Relaxed point defects in Ba5Ta2O10 (C2)

Each is one defect in a periodic cell, named by the atoms that it adds and removes. Nearby atoms may have rearranged, and its site needn't be the most stable one. Unless it was free, the lattice is the bulk crystal's, which may come from another functional.

Ba in place of one O atom (Ba16O29Ta6, charge +2), loosely relaxed in r2SCAN:
51
Lattice="3.4081 0 -9.0267 10.3038 0 0.0304 5.1519 -8.9806 0.0152" pbc="T T T"
O 11.005 -7.556 -8.975
O 13.633 -2.988 -8.953
O 13.56 -8.849 -8.845
O 11.245 -1.329 -8.766
Ta 9.998 -0.023 -7.895
Ta 10.181 -6.084 -7.759
Ta 5.067 -3.009 -7.767
O 6.751 -2.954 -6.85
O 11.857 -6.08 -6.793
Ba 6.799 -5.789 -6.779
Ba 6.618 -0.077 -6.753
O 9.361 -7.438 -6.671
O 9.516 -4.648 -6.659
O 14.576 -4.404 -6.659
Ba 11.954 -3.391 -6.741
O 4.426 -1.644 -6.555
O 9.565 -1.362 -6.64
Ba 12.691 -0.246 -6.626
O 15.184 -7.719 -6.474
Ba 13.652 -6.3 -4.802
Ba 8.472 -3.059 -4.809
O 12.244 -1.898 -4.634
O 11.828 -8.107 -4.457
O 6.871 -4.909 -4.479
Ba 10.194 -6.048 -4.191
Ba 5.06 -3.252 -4.21
Ba 3.991 -0.151 -4.198
Ba 10.337 -0.181 -4.192
O 7.031 -8.911 -2.363
O 14.462 -7.354 -2.354
Ba 6.84 -5.995 -2.271
O 12.059 -5.888 -2.279
O 4.169 -4.601 -2.28
O 9.336 -4.353 -2.316
Ba 12.028 -2.988 -2.252
O 9.369 -1.617 -2.285
O 6.928 -2.805 -2.155
Ba 6.898 -0.006 -2.192
O 9.404 -7.568 -2.114
O 4.265 -1.431 -2.036
Ta 13.639 -5.978 -1.245
Ta 8.558 -3.036 -1.231
Ta 3.321 0 -1.156
Ba 15.485 -8.921 -0.535
Ba 10.237 -5.918 -0.074
O 12.827 -7.528 0.037
O 5.103 -6.023 0.01
O 7.656 -4.513 -0.025
O 12.809 -4.488 0.027
Ba 5.094 -3.126 -0.024
O 2.381 -1.476 -0.021

Ba in place of one O atom (Ba16O29Ta6, charge +4), loosely relaxed in r2SCAN:
51
Lattice="3.4081 0 -9.0267 10.3038 0 0.0304 5.1519 -8.9806 0.0152" pbc="T T T"
O 10.956 -7.56 -8.976
O 13.537 -8.706 -8.809
O 13.567 -2.765 -8.789
O 11.102 -1.315 -8.796
Ta 15.137 -8.946 -7.896
Ta 5.085 -3.028 -7.753
Ta 10.101 -6.181 -7.723
O 6.764 -3.009 -6.857
O 11.787 -6.205 -6.75
Ba 6.803 -5.818 -6.835
Ba 12.735 -0.601 -6.836
Ba 6.669 -0.11 -6.752
O 9.196 -7.5 -6.688
O 14.574 -4.425 -6.668
Ba 11.957 -3.624 -6.687
O 9.397 -1.275 -6.679
O 9.514 -4.706 -6.641
O 15.381 -7.768 -6.412
O 4.538 -1.675 -6.447
Ba 8.499 -3.077 -4.852
Ba 13.663 -6.372 -4.848
O 12.204 -1.909 -4.704
O 6.998 -5.054 -4.474
O 11.691 -8.194 -4.441
Ba 5.185 -3.257 -4.187
Ba 10.354 -0.217 -4.178
Ba 3.958 -0.098 -4.243
Ba 10.203 -6.015 -4.121
O 7.065 -8.906 -2.397
O 14.459 -7.282 -2.402
O 12.079 -5.851 -2.342
O 4.16 -4.525 -2.265
O 9.326 -1.567 -2.274
Ba 6.856 -5.914 -2.184
O 9.456 -4.284 -2.223
O 6.959 -2.86 -2.176
Ba 12.038 -2.938 -2.246
Ba 6.892 -0.022 -2.182
O 9.352 -7.525 -2.127
O 4.333 -1.339 -2.06
Ta 13.632 -5.927 -1.283
Ta 8.561 -3.001 -1.191
Ta 8.488 -8.96 -1.127
Ba 15.479 -8.825 -0.603
Ba 10.232 -5.901 -0.097
O 12.816 -7.491 0.021
O 5.097 -5.989 -0.007
O 7.713 -4.469 0.001
O 12.74 -4.452 -0.002
Ba 5.13 -3.098 0.004
O 2.421 -1.449 -0.033

Ba in place of one O atom (Ba16O29Ta6, charge +3, atomic moments summing to 0.5 μB), relaxed in r2SCAN:
51
Lattice="3.4081 0 -9.0267 10.3038 0 0.0304 5.1519 -8.9806 0.0152" pbc="T T T"
O 11.003 -7.551 -8.967
O 16.239 -7.529 -8.979
O 13.619 -2.954 -8.933
O 13.543 -8.845 -8.812
O 11.23 -1.316 -8.774
Ta 9.999 -0.001 -7.905
Ta 5.063 -3.013 -7.764
Ta 10.159 -6.094 -7.748
O 11.837 -6.092 -6.772
Ba 6.801 -5.803 -6.791
Ba 11.945 -3.436 -6.751
O 6.741 -2.951 -6.845
Ba 6.607 -0.076 -6.758
O 9.328 -7.446 -6.671
O 14.576 -4.401 -6.655
Ba 12.69 -0.291 -6.666
O 9.509 -4.659 -6.644
O 4.422 -1.638 -6.559
O 9.582 -1.35 -6.648
O 15.204 -7.721 -6.459
Ba 13.651 -6.316 -4.83
Ba 8.484 -3.052 -4.828
O 12.244 -1.914 -4.654
O 6.898 -4.945 -4.476
O 11.802 -8.159 -4.446
Ba 10.194 -6.056 -4.174
Ba 5.114 -3.241 -4.199
Ba 3.984 -0.157 -4.206
Ba 10.354 -0.18 -4.193
O 7.037 -8.911 -2.361
O 14.461 -7.343 -2.359
Ba 6.845 -5.979 -2.252
O 12.067 -5.884 -2.29
O 4.17 -4.588 -2.283
O 9.358 -4.346 -2.307
O 9.366 -1.612 -2.293
Ba 12.028 -2.976 -2.245
O 6.935 -2.808 -2.17
Ba 6.9 -0.018 -2.179
O 9.399 -7.581 -2.117
O 4.277 -1.407 -2.042
Ta 13.645 -5.965 -1.254
Ta 8.56 -3.032 -1.234
Ta 8.47 -8.979 -1.126
Ba 15.474 -8.903 -0.532
Ba 10.23 -5.912 -0.071
O 5.104 -6.006 0.003
O 7.662 -4.508 -0.029
O 12.801 -4.481 0.025
Ba 5.1 -3.107 -0.022
O 2.386 -1.468 -0.034

Ba in place of one O atom (Ba16O29Ta6, charge +1, atomic moments summing to 0.4 μB), loosely relaxed in r2SCAN:
51
Lattice="3.4081 0 -9.0267 10.3038 0 0.0304 5.1519 -8.9806 0.0152" pbc="T T T"
O 10.995 -7.574 -8.971
O 16.244 -7.538 -8.987
O 13.632 -3.005 -8.967
O 13.566 -8.852 -8.854
O 11.244 -1.339 -8.751
Ta 9.998 -0.029 -7.886
Ta 10.189 -6.083 -7.754
Ta 5.073 -3.003 -7.784
O 6.753 -2.958 -6.862
O 11.869 -6.096 -6.808
Ba 6.806 -5.795 -6.77
O 9.38 -7.436 -6.656
O 9.483 -4.657 -6.672
O 14.589 -4.401 -6.685
Ba 11.942 -3.404 -6.692
Ba 6.625 -0.082 -6.745
O 4.426 -1.628 -6.592
O 9.541 -1.362 -6.633
Ba 12.684 -0.202 -6.632
O 15.171 -7.709 -6.484
Ba 13.664 -6.239 -4.774
Ba 8.489 -3.077 -4.771
O 12.275 -1.762 -4.674
O 11.902 -8.111 -4.452
O 6.813 -4.892 -4.477
Ba 10.26 -6.045 -4.21
Ba 5.021 -3.212 -4.227
Ba 10.309 -0.157 -4.202
Ba 3.98 -0.1 -4.219
O 7.017 -8.914 -2.35
O 14.476 -7.37 -2.339
Ba 6.845 -5.999 -2.29
O 4.167 -4.614 -2.276
O 9.305 -4.383 -2.293
Ba 12.014 -3.013 -2.329
O 9.374 -1.639 -2.284
O 12.054 -5.938 -2.236
Ba 6.894 -0.022 -2.192
O 9.379 -7.554 -2.108
O 6.919 -2.807 -2.131
O 4.27 -1.422 -2.053
Ta 13.647 -5.997 -1.227
Ta 8.555 -3.049 -1.214
Ta 3.321 -0.005 -1.156
Ba 15.482 -8.942 -0.506
Ba 10.244 -5.93 -0.06
O 5.107 -6.034 0.008
O 7.653 -4.528 -0.011
O 12.822 -4.489 0.02
Ba 5.084 -3.132 -0.037
O 2.392 -1.489 -0.039

Ba in place of one O atom (Ba16O29Ta6, charge -1, atomic moments summing to 0.4 μB), loosely relaxed in r2SCAN:
51
Lattice="3.4081 0 -9.0267 10.3038 0 0.0304 5.1519 -8.9806 0.0152" pbc="T T T"
O 13.618 -8.816 -8.986
O 11.026 -7.553 -8.958
O 13.623 -2.973 -8.984
O 10.952 -1.608 -8.93
Ta 10.207 -6.041 -7.771
Ta 5.064 -2.977 -7.824
Ta 9.941 -0.214 -7.695
O 6.743 -2.957 -6.891
O 11.873 -6.026 -6.801
Ba 6.755 -5.786 -6.829
Ba 6.68 -0.044 -6.756
O 9.42 -7.422 -6.686
O 9.451 -4.654 -6.689
O 14.596 -4.394 -6.724
Ba 11.949 -3.31 -6.691
O 4.376 -1.583 -6.704
Ba 12.618 -0.06 -6.469
O 15.084 -7.763 -6.43
O 9.916 -1.542 -6.362
Ba 13.679 -6.23 -4.762
Ba 8.388 -3.076 -4.731
O 12.449 -1.751 -4.595
O 11.942 -7.979 -4.462
O 6.728 -4.977 -4.519
Ba 4.98 -3.216 -4.274
Ba 4.228 -0.128 -4.253
Ba 10.224 -6.021 -4.231
Ba 10.363 -0.162 -4.091
O 6.98 -8.929 -2.254
O 14.495 -7.377 -2.318
Ba 6.847 -6.024 -2.294
O 12.07 -5.903 -2.301
O 4.181 -4.594 -2.272
O 9.321 -4.372 -2.276
Ba 12.017 -3 -2.326
O 9.322 -7.527 -2.178
O 6.907 -2.973 -2.249
O 9.287 -1.593 -2.245
Ba 6.89 -0.011 -2.154
O 4.262 -1.42 -2.068
Ta 13.628 -6.01 -1.236
Ta 8.471 -3.035 -1.201
Ta 8.531 -8.965 -1.122
Ba 15.488 -8.972 -0.385
Ba 10.266 -5.954 -0.083
Ba 5.061 -3.135 -0.098
O 12.804 -7.411 -0.024
O 5.11 -6.023 0.001
O 7.65 -4.566 -0.019
O 12.802 -4.459 -0.021
O 2.423 -1.486 -0.036

Ta in place of one O atom (Ba15O29Ta7, charge +1, atomic moments summing to 1.2 μB), loosely relaxed in r2SCAN:
51
Lattice="3.4081 0 -9.0267 10.3038 0 0.0304 5.1519 -8.9806 0.0152" pbc="T T T"
O 8.557 -0.002 -9.009
O 11.152 -7.565 -8.915
O 6.037 -1.638 -8.935
O 5.955 -4.551 -8.845
Ta 10.283 -0.043 -7.805
Ta 10.296 -6.067 -7.734
Ta 5.078 -3.091 -7.71
Ba 12.024 -3.02 -6.971
O 9.475 -4.547 -6.935
Ba 6.905 -6.121 -6.841
O 11.935 -0.053 -6.835
O 14.743 -7.595 -6.728
O 11.873 -5.853 -6.711
O 14.387 -4.359 -6.71
O 4.364 -1.621 -6.707
O 9.452 -1.378 -6.728
Ba 6.893 -0.21 -6.687
O 9.462 -7.334 -6.595
O 6.649 -3.234 -6.427
Ba 13.711 -6.199 -4.861
Ba 3.365 -0.027 -4.871
Ba 9.607 -3.09 -4.842
O 12.089 -8.047 -4.484
Ta 6.835 -3.497 -4.497
O 11.991 -2.229 -4.487
Ba 4.084 -3.059 -4.154
Ba 10.375 -6.228 -4.112
Ba 10.324 -0.046 -4.148
O 7.055 -3.262 -2.575
O 14.574 -7.335 -2.371
O 9.292 -7.616 -2.267
O 9.615 -4.371 -2.281
O 9.319 -1.632 -2.316
Ba 6.825 -0.225 -2.314
Ba 6.82 -6.127 -2.172
O 12.148 -5.855 -2.247
O 4.263 -1.397 -2.243
O 1.782 -0.057 -2.173
O 4.237 -4.549 -2.086
Ba 11.986 -3.026 -1.998
Ta 8.647 -3.101 -1.284
Ta 13.737 -6.072 -1.241
Ta 3.429 -0.042 -1.199
O 7.763 -4.563 -0.158
O 12.872 -7.57 -0.064
O 7.663 -1.641 -0.069
O 5.155 -6.157 0.009
Ba 10.314 -6.092 0.025
Ba 5.152 -3.082 0.003
O 10.295 -2.976 0.017
Ba 10.306 -0.044 0.027

Ta in place of one O atom (Ba15O29Ta7, charge +3, atomic moments summing to 1 μB), loosely relaxed in r2SCAN:
51
Lattice="3.4081 0 -9.0267 10.3038 0 0.0304 5.1519 -8.9806 0.0152" pbc="T T T"
O 16.142 -4.386 -8.964
O 10.988 -7.596 -8.941
O 16.197 -7.476 -8.947
O 10.982 -1.616 -8.912
O 13.722 -8.821 -8.826
Ta 10.151 -6.051 -7.813
Ta 4.976 -2.968 -7.816
Ta 10.333 -0.119 -7.831
O 4.035 -1.385 -6.93
O 9.014 -7.537 -6.841
Ba 6.817 -5.681 -6.828
Ba 11.923 -3.314 -6.797
Ba 6.774 -0.087 -6.837
O 11.689 -6.177 -6.682
O 9.407 -4.683 -6.684
O 14.47 -4.31 -6.651
O 6.488 -2.785 -6.648
O 9.406 -1.139 -6.544
Ta 2.584 -0.055 -6.373
O 16.221 -8.051 -6.296
O 12.367 -1.324 -5.052
Ba 8.461 -2.999 -4.789
Ba 13.487 -6.218 -4.717
O 11.963 -8.233 -4.462
O 6.971 -5.028 -4.455
Ba 10.11 -5.973 -4.212
Ba 5.143 -3.381 -4.202
Ba 4.38 -0.204 -4.192
Ba 10.316 -0.072 -4.087
O 14.46 -7.345 -2.305
O 4.066 -4.566 -2.28
O 9.315 -4.426 -2.29
O 9.286 -1.661 -2.306
O 1.882 -0.044 -2.306
O 9.356 -7.597 -2.163
Ba 6.848 -6.08 -2.241
O 12.035 -5.956 -2.243
O 6.888 -2.97 -2.233
Ba 12.017 -3.009 -2.247
Ba 6.931 -0.002 -2.095
O 4.299 -1.439 -2.049
Ta 8.509 -3.074 -1.27
Ta 13.647 -5.994 -1.229
Ta 3.373 -0.018 -1.137
Ba 10.309 -0.054 -0.371
Ba 10.236 -5.971 -0.128
Ba 5.082 -3.051 -0.056
O 5.062 -5.958 -0.04
O 7.617 -4.652 0.016
O 10.179 -3.015 0.001
O 2.459 -1.507 -0.009

Ta in place of one O atom (Ba15O29Ta7, charge +5), loosely relaxed in r2SCAN:
51
Lattice="3.4081 0 -9.0267 10.3038 0 0.0304 5.1519 -8.9806 0.0152" pbc="T T T"
O 11.048 -7.507 -8.981
O 11.054 -4.629 -8.982
O 13.54 -2.996 -8.977
O 16.215 -7.428 -8.933
O 16.073 -4.344 -8.941
O 11.059 -1.536 -8.924
O 13.789 -8.819 -8.8
Ta 10.341 -0.113 -7.862
Ta 10.116 -5.989 -7.807
Ta 4.922 -2.966 -7.816
O 3.942 -1.305 -6.954
Ba 6.78 -5.65 -6.874
Ba 6.779 -0.044 -6.95
O 8.958 -7.473 -6.81
Ba 11.889 -3.254 -6.788
O 9.381 -4.587 -6.728
O 14.4 -4.277 -6.615
O 9.521 -1.198 -6.585
O 11.53 -6.203 -6.517
O 6.336 -2.686 -6.535
O 16.337 -8.076 -6.283
Ta 2.623 -0.026 -6.29
O 12.416 -1.283 -4.943
Ba 8.371 -2.806 -4.831
Ba 13.286 -6.355 -4.684
O 12.524 -8.751 -4.498
O 7.193 -5.145 -4.452
Ba 9.68 -6.013 -4.3
Ba 4.763 -0.475 -4.252
Ba 5.199 -3.672 -4.203
Ba 10.237 -0.039 -4.084
O 6.95 -8.946 -2.268
O 9.427 -7.713 -2.295
O 14.481 -7.273 -2.296
O 12.042 -5.965 -2.319
O 9.353 -4.421 -2.299
Ba 12.036 -2.935 -2.253
O 9.334 -1.669 -2.294
Ba 6.779 -6.078 -2.17
O 4.016 -4.491 -2.193
O 6.891 -2.959 -2.233
O 4.197 -1.473 -2.084
Ba 12.146 -8.965 -2.041
Ta 8.538 -3.076 -1.3
Ta 8.474 -8.978 -1.221
Ta 13.616 -5.973 -1.225
Ba 10.294 -0.02 -0.339
Ba 10.228 -5.973 -0.173
Ba 5.076 -3.021 -0.082
O 5.048 -5.924 -0.015
O 2.413 -1.498 -0.02

Ta in place of one O atom (Ba15O29Ta7, charge +7), loosely relaxed in r2SCAN:
51
Lattice="3.4081 0 -9.0267 10.3038 0 0.0304 5.1519 -8.9806 0.0152" pbc="T T T"
O 11.036 -7.479 -8.984
O 13.662 -8.908 -8.945
O 16.044 -7.381 -8.947
O 8.474 -6.2 -8.866
O 16.171 -4.367 -8.915
O 11.223 -1.421 -8.784
Ta 10.159 -0.094 -8.003
Ta 10.2 -5.87 -7.944
Ta 4.941 -3.023 -7.872
O 3.745 -1.398 -7.124
Ba 6.737 -0.012 -6.981
Ba 6.789 -5.746 -6.815
O 9.353 -4.622 -6.756
Ba 11.917 -3.341 -6.779
O 14.396 -4.311 -6.653
O 11.514 -6.193 -6.569
O 9.391 -1.102 -6.637
O 16.459 -8.31 -6.531
O 6.222 -2.606 -6.509
Ta 2.635 -0.231 -6.196
O 8.908 -7.806 -5.849
Ba 8.322 -2.8 -4.888
Ba 13.284 -6.328 -4.743
O 12.568 -1.314 -4.738
O 12.615 -8.707 -4.523
O 7.107 -5.062 -4.465
Ba 9.762 -5.911 -4.282
Ba 5.103 -3.654 -4.196
Ba 4.961 -0.46 -4.221
Ba 15.373 -8.96 -4.106
O 12.108 -5.791 -2.357
O 6.912 -8.861 -2.296
O 9.456 -7.719 -2.337
O 14.429 -7.293 -2.266
O 9.252 -4.41 -2.317
Ba 12.04 -2.905 -2.291
O 9.434 -1.632 -2.322
Ba 6.766 -6.056 -2.244
O 6.905 -2.737 -2.189
O 4.086 -1.502 -2.156
Ba 12.269 -8.943 -2.081
O 4.266 -4.56 -2.023
Ta 8.471 -8.973 -1.296
Ta 8.584 -3.007 -1.344
Ta 13.608 -5.949 -1.208
Ba 15.509 -8.937 -0.35
Ba 10.222 -5.963 -0.244
Ba 5.037 -2.97 -0.086
O 7.606 -4.538 0.008
O 10.139 -3.095 -0.002
O 2.364 -1.5 -0.039

Ta in place of one O atom (Ba15O29Ta7, charge -1, atomic moments summing to 2.7 μB), loosely relaxed in r2SCAN:
51
Lattice="3.4081 0 -9.0267 10.3038 0 0.0304 5.1519 -8.9806 0.0152" pbc="T T T"
Ba 8.518 -3.02 -8.988
O 13.68 -2.942 -8.967
O 11.046 -1.574 -9.001
O 8.508 -0.121 -9.001
O 11.073 -7.517 -8.868
O 8.487 -6.031 -8.95
Ta 10.23 -0.095 -7.777
Ta 10.224 -5.976 -7.671
Ta 5.116 -2.921 -7.746
Ba 6.388 -6 -7.111
O 14.572 -7.602 -6.793
O 9.489 -4.465 -6.791
Ba 11.987 -3.027 -6.817
O 4.327 -1.492 -6.758
Ba 6.857 -0.021 -6.785
O 11.868 -0.036 -6.841
O 11.856 -5.896 -6.69
O 9.413 -1.386 -6.666
O 14.567 -4.293 -6.631
O 6.688 -2.879 -6.646
O 9.314 -7.17 -6.436
Ta 7.882 -6.21 -4.916
Ba 13.813 -6.123 -4.792
Ba 3.31 -0.25 -4.769
Ba 8.733 -3.076 -4.739
O 12.286 -8.212 -4.455
O 11.705 -2.257 -4.489
Ba 5.222 -3.12 -4.224
Ba 10.293 -0.052 -4.231
Ba 10.623 -6.124 -4.119
O 7.023 -2.963 -2.379
O 14.55 -7.36 -2.295
O 4.31 -4.596 -2.295
O 9.487 -4.343 -2.251
O 4.188 -1.407 -2.339
O 6.959 -8.917 -2.219
O 12.15 -5.809 -2.203
O 9.36 -1.547 -2.213
Ba 6.852 -0.08 -2.19
O 9.464 -7.591 -2.142
Ba 6.839 -6.031 -2.07
Ba 11.99 -2.975 -2.141
Ta 13.768 -5.998 -1.263
Ta 8.581 -3.009 -1.247
Ta 3.427 -0.031 -1.248
O 12.797 -7.538 -0.109
Ba 10.219 -5.982 -0.026
O 7.709 -4.51 -0.023
O 2.561 -4.38 0.008
O 2.547 -1.506 -0.005
Ba 10.263 -0.015 0.017

Ta in place of one O atom (Ba15O29Ta7, charge -3), loosely relaxed in r2SCAN:
51
Lattice="3.4081 0 -9.0267 10.3038 0 0.0304 5.1519 -8.9806 0.0152" pbc="T T T"
Ba 13.726 -6.005 -8.955
O 13.688 -3.062 -8.963
Ba 18.794 -8.957 -8.936
O 8.57 -5.945 -8.879
Ta 5.111 -2.972 -7.781
Ta 10.232 -0.14 -7.805
Ta 10.278 -6.025 -7.744
O 9.092 -1.487 -6.978
O 11.994 -5.989 -6.853
O 14.716 -4.452 -6.774
Ba 12.029 -3.081 -6.768
Ba 6.812 -0.001 -6.81
O 14.731 -7.576 -6.655
Ba 6.874 -5.777 -6.75
O 6.709 -2.919 -6.736
O 4.307 -1.616 -6.73
O 9.629 -7.378 -6.594
O 9.634 -4.606 -6.593
Ta 16.61 -8.402 -5.857
Ba 8.624 -3.01 -4.861
Ba 13.702 -5.985 -4.807
Ba 3.357 -0.287 -4.643
O 7.069 -4.823 -4.468
O 12.875 -3.513 -4.48
O 12.204 -8.205 -4.429
Ba 10.328 -6.138 -4.223
Ba 5.146 -3.118 -4.221
Ba 14.897 -8.965 -3.922
O 9.262 -7.594 -2.381
Ba 6.786 -6.075 -2.332
O 12.149 -5.877 -2.317
O 9.405 -4.392 -2.337
O 7.003 -2.803 -2.3
O 4.272 -1.376 -2.272
O 1.754 -0.076 -2.281
O 4.372 -4.652 -2.242
Ba 11.977 -2.973 -2.244
O 9.497 -1.675 -2.18
O 14.624 -7.35 -2.062
Ba 6.721 -0.007 -2.117
Ta 8.564 -3.058 -1.25
Ta 8.505 -8.973 -1.239
Ta 13.674 -5.96 -1.191
O 12.765 -7.413 -0.074
O 7.687 -4.504 -0.057
Ba 5.126 -3.022 -0.053
O 10.138 -8.81 -0.008
O 7.634 -7.5 -0.01
O 2.619 -4.42 -0.04
O 2.538 -1.51 -0.036
O 7.758 -1.53 0.014

Ta in place of one O atom (Ba15O29Ta7, charge +2, atomic moments summing to 0.4 μB), loosely relaxed in r2SCAN:
51
Lattice="3.4081 0 -9.0267 10.3038 0 0.0304 5.1519 -8.9806 0.0152" pbc="T T T"
O 16.171 -7.473 -8.955
O 16.152 -4.406 -8.982
O 13.698 -8.851 -8.851
O 10.982 -7.603 -8.941
O 10.988 -1.623 -8.923
Ta 10.156 -6.066 -7.822
Ta 4.989 -2.959 -7.782
Ta 10.346 -0.101 -7.812
O 9.03 -7.561 -6.883
O 4.119 -1.42 -6.865
Ba 6.827 -5.692 -6.809
Ba 11.924 -3.312 -6.805
Ba 6.757 -0.095 -6.81
O 11.711 -6.178 -6.711
O 9.421 -4.704 -6.674
O 6.567 -2.84 -6.692
O 14.487 -4.329 -6.647
O 9.393 -1.146 -6.555
Ta 2.566 -0.043 -6.374
O 16.159 -8.032 -6.297
O 12.357 -1.365 -5.094
Ba 8.475 -3.004 -4.78
Ba 13.511 -6.217 -4.715
O 11.93 -8.167 -4.461
O 6.924 -4.963 -4.454
Ba 10.113 -5.993 -4.217
Ba 5.106 -3.318 -4.202
Ba 4.304 -0.156 -4.212
Ba 10.359 -0.057 -4.076
O 14.452 -7.348 -2.289
Ba 6.853 -6.094 -2.276
O 4.065 -4.571 -2.296
O 9.312 -4.425 -2.279
O 9.293 -1.661 -2.302
O 1.892 -0.062 -2.287
O 12.032 -5.948 -2.245
O 6.89 -2.955 -2.243
Ba 12.009 -2.998 -2.244
O 9.344 -7.58 -2.135
O 4.298 -1.446 -2.058
Ba 6.914 -0.002 -2.118
Ta 8.499 -3.061 -1.263
Ta 13.639 -5.977 -1.218
Ta 3.393 -0.03 -1.117
Ba 10.302 -0.063 -0.351
Ba 10.243 -5.968 -0.112
O 5.065 -5.953 -0.044
O 7.612 -4.655 0.003
Ba 5.076 -3.048 -0.038
O 10.194 -3.016 0.006
O 2.468 -1.523 -0.002

Ta in place of one O atom (Ba15O29Ta7, charge +4, atomic moments summing to 0.4 μB), loosely relaxed in r2SCAN:
51
Lattice="3.4081 0 -9.0267 10.3038 0 0.0304 5.1519 -8.9806 0.0152" pbc="T T T"
O 11.024 -7.54 -8.979
O 11.05 -4.647 -8.959
O 16.099 -4.366 -8.971
O 13.563 -2.998 -8.99
O 16.24 -7.46 -8.92
O 11.029 -1.578 -8.923
O 13.799 -8.823 -8.806
Ta 10.119 -6.009 -7.809
Ta 4.938 -2.984 -7.847
Ta 10.364 -0.13 -7.845
O 3.96 -1.329 -6.968
Ba 6.809 -0.07 -6.943
O 8.956 -7.488 -6.788
Ba 6.778 -5.653 -6.847
O 9.361 -4.616 -6.74
Ba 11.878 -3.282 -6.744
O 14.433 -4.295 -6.644
O 6.38 -2.716 -6.604
O 9.515 -1.201 -6.574
O 11.54 -6.256 -6.54
O 16.33 -8.075 -6.27
Ta 2.619 -0.051 -6.335
O 12.468 -1.226 -4.916
Ba 8.367 -2.823 -4.795
Ba 13.313 -6.292 -4.676
O 12.515 -8.768 -4.492
O 7.104 -5.054 -4.452
Ba 9.769 -5.881 -4.284
Ba 5.118 -3.481 -4.212
Ba 4.721 -0.238 -4.246
Ba 10.228 -0.062 -4.092
O 6.957 -8.954 -2.285
O 9.39 -7.648 -2.252
O 14.477 -7.313 -2.289
O 12.031 -6.031 -2.273
Ba 12.005 -2.975 -2.314
O 9.312 -1.685 -2.282
Ba 6.774 -6.051 -2.209
O 4.034 -4.545 -2.247
O 9.318 -4.45 -2.234
O 6.874 -2.984 -2.2
O 4.243 -1.431 -2.127
Ba 6.992 -0.006 -2.05
Ta 8.515 -3.079 -1.26
Ta 13.625 -5.995 -1.222
Ta 3.318 -0.003 -1.235
Ba 10.304 -0.031 -0.356
Ba 10.227 -5.991 -0.154
Ba 5.057 -3.026 -0.084
O 5.049 -5.95 -0.02
O 2.445 -1.5 -0.042

Ta in place of one O atom (Ba15O29Ta7, charge +6, atomic moments summing to 0.7 μB), loosely relaxed in r2SCAN:
51
Lattice="3.4081 0 -9.0267 10.3038 0 0.0304 5.1519 -8.9806 0.0152" pbc="T T T"
O 11.021 -7.517 -8.963
O 16.128 -7.42 -8.955
O 8.448 -6.056 -8.96
O 11.02 -4.623 -8.955
O 13.532 -3.042 -8.983
O 16.097 -4.37 -8.95
O 11.152 -1.471 -8.86
O 13.715 -8.858 -8.843
Ta 10.237 -0.106 -7.93
Ta 10.137 -5.96 -7.825
Ta 4.932 -3.011 -7.841
O 3.913 -1.353 -7.018
Ba 6.724 -0.05 -6.952
Ba 6.772 -5.685 -6.842
Ba 11.899 -3.291 -6.768
O 9.357 -4.605 -6.717
O 14.406 -4.288 -6.617
O 6.331 -2.693 -6.57
O 9.485 -1.193 -6.614
O 9.003 -7.544 -6.53
O 11.54 -6.181 -6.518
O 16.389 -8.188 -6.404
Ta 2.676 -0.087 -6.313
Ba 8.34 -2.784 -4.856
O 12.512 -1.254 -4.884
Ba 13.305 -6.358 -4.704
O 12.551 -8.778 -4.512
O 7.135 -5.102 -4.444
Ba 9.705 -5.932 -4.291
Ba 5.16 -3.588 -4.185
Ba 4.782 -0.354 -4.223
Ba 10.258 -0.027 -4.113
O 12.067 -5.886 -2.355
O 6.942 -8.909 -2.285
O 9.415 -7.688 -2.29
O 14.44 -7.308 -2.283
O 9.304 -4.435 -2.281
Ba 12.062 -2.931 -2.276
O 9.388 -1.671 -2.308
Ba 6.753 -6.045 -2.176
O 6.894 -2.87 -2.176
O 4.135 -4.535 -2.128
O 4.176 -1.464 -2.121
Ba 7.04 -0.009 -2.092
Ta 8.569 -3.049 -1.307
Ta 8.464 -8.978 -1.23
Ta 13.601 -5.979 -1.224
Ba 15.479 -8.962 -0.351
Ba 10.213 -5.977 -0.195
Ba 5.051 -3.025 -0.073
O 2.397 -1.509 -0.053

Ta in place of one O atom (Ba15O29Ta7, charge -2, atomic moments summing to 0.7 μB), loosely relaxed in r2SCAN:
51
Lattice="3.4081 0 -9.0267 10.3038 0 0.0304 5.1519 -8.9806 0.0152" pbc="T T T"
O 13.675 -3.057 -8.971
O 11.165 -1.52 -9.002
O 8.585 -5.959 -8.915
Ba 13.734 -6.016 -8.947
Ta 5.079 -2.952 -7.792
Ta 10.272 -0.14 -7.752
Ta 10.277 -6.043 -7.74
O 9.16 -1.457 -6.86
O 11.977 -5.997 -6.829
Ba 6.889 -5.651 -6.842
O 14.698 -4.432 -6.783
Ba 11.998 -3.075 -6.767
O 6.696 -2.889 -6.752
Ba 6.803 -0.018 -6.799
O 4.28 -1.603 -6.734
O 14.824 -7.535 -6.614
O 9.605 -7.41 -6.616
O 9.594 -4.632 -6.591
Ta 16.732 -8.303 -5.911
Ba 13.726 -5.97 -4.799
Ba 8.556 -3.09 -4.823
Ba 3.397 -0.303 -4.614
O 6.925 -4.883 -4.485
O 12.82 -3.518 -4.481
O 12.269 -8.23 -4.425
Ba 10.359 -6.168 -4.218
Ba 5.111 -3.115 -4.211
Ba 9.763 -0.054 -4.005
O 9.291 -7.606 -2.365
O 9.366 -4.402 -2.352
Ba 6.8 -6.073 -2.299
O 12.143 -5.891 -2.299
O 6.995 -2.802 -2.303
O 4.247 -1.383 -2.266
O 1.76 -0.031 -2.296
O 4.368 -4.647 -2.241
Ba 11.974 -2.991 -2.224
O 9.493 -1.681 -2.195
Ba 11.881 -8.979 -2.088
O 14.601 -7.356 -2.149
Ta 8.507 -8.97 -1.225
Ta 13.69 -5.969 -1.209
Ta 8.552 -3.064 -1.25
O 2.616 -4.407 -0.056
Ba 15.401 -8.966 0.038
O 10.135 -8.851 0.028
O 7.65 -7.495 -0.004
O 12.817 -7.425 -0.05
O 7.683 -4.497 -0.049
Ba 5.125 -2.986 -0.047
O 2.503 -1.489 -0.044
